Relaxed structures from a DFT study of gaseous Ge(allyl)Cl3; name: (allyl)trichlorogermane

They can include metastable forms and fragments. An ion may have rearranged or come apart. Learned potentials proposed many of the starting structures.

The neutral form of Ge(allyl)Cl3 (3 C, 3 Cl, 1 Ge and 5 H atoms, singlet), relaxed in ωB97X-D3(BJ):
12
pbc="F F F"
Ge -1.588 0.348 -0.519
C 0.327 0.641 -0.518
C 1.039 -0.569 0.001
C 1.542 -0.668 1.225
H 0.607 0.878 -1.547
H 0.505 1.52 0.105
H 1.102 -1.416 -0.677
H 1.484 0.155 1.931
H 2.029 -1.576 1.561
Cl -2.091 -1.429 -1.58
Cl -2.621 1.965 -1.443
Cl -2.335 0.15 1.461

The cation of Ge(allyl)Cl3 (3 C, 3 Cl, 1 Ge and 5 H atoms, charge +1, doublet), relaxed in ωB97X-D3(BJ):
12
pbc="F F F"
Ge -1.613 0.277 -0.456
C 0.445 0.666 -0.608
C 1.024 -0.51 -0.083
C 1.373 -0.647 1.26
H 0.506 0.807 -1.688
H 0.521 1.577 -0.013
H 1.17 -1.359 -0.746
H 1.174 0.149 1.971
H 1.862 -1.546 1.619
Cl -1.966 -1.475 -1.537
Cl -2.47 1.977 -1.306
Cl -2.027 0.084 1.588

The anion of Ge(allyl)Cl3 (3 C, 3 Cl, 1 Ge and 5 H atoms, charge -1, doublet), relaxed in ωB97X-D3(BJ):
12
pbc="F F F"
Ge -1.806 0.133 -0.046
C 0.089 0.736 -0.084
C 0.981 -0.274 0.543
C 1.784 -1.105 -0.115
H 0.335 0.914 -1.132
H 0.092 1.678 0.47
H 0.912 -0.351 1.626
H 1.853 -1.083 -1.199
H 2.376 -1.85 0.408
Cl -1.737 -1.108 -2.065
Cl -2.834 1.991 -0.731
Cl -2.044 0.32 2.325

The neutral form of Ge(allyl)Cl2 (3 C, 2 Cl, 1 Ge and 5 H atoms, doublet), relaxed in ωB97X-D3(BJ):
11
pbc="F F F"
Ge 0.962 -0.032 -1.791
C -0.2 0.067 1.701
C -0.718 0.193 0.484
C -0.474 -0.769 -0.628
H 0.432 -0.775 1.965
H -0.388 0.807 2.471
H -1.324 1.062 0.242
H -1.348 -0.913 -1.266
H -0.112 -1.736 -0.276
Cl 0.413 1.994 -2.301
Cl 2.756 0.103 -0.6

The cation of Ge(allyl)Cl2 (3 C, 2 Cl, 1 Ge and 5 H atoms, charge +1, singlet), relaxed in ωB97X-D3(BJ):
11
pbc="F F F"
Ge 0.928 0.221 -1.295
C -0.131 0.159 1.624
C -0.869 0.125 0.513
C -0.556 -0.809 -0.648
H 0.699 -0.524 1.787
H -0.365 0.848 2.427
H -1.695 0.815 0.371
H -1.349 -0.877 -1.391
H -0.209 -1.797 -0.345
Cl 0.674 1.987 -2.326
Cl 2.872 -0.149 -0.717

The anion of Ge(allyl)Cl2 (3 C, 2 Cl, 1 Ge and 5 H atoms, charge -1, singlet), relaxed in ωB97X-D3(BJ):
11
pbc="F F F"
Ge -1.956 -0.119 0.475
C 1.805 0.035 0.954
C 0.903 -0.33 0.04
C -0.233 0.481 -0.445
H 1.801 1.033 1.386
H 2.568 -0.654 1.305
H 0.944 -1.347 -0.348
H -0.112 1.544 -0.211
H -0.408 0.357 -1.515
Cl -3.29 1.129 -0.956
Cl -2.023 -2.128 -0.684
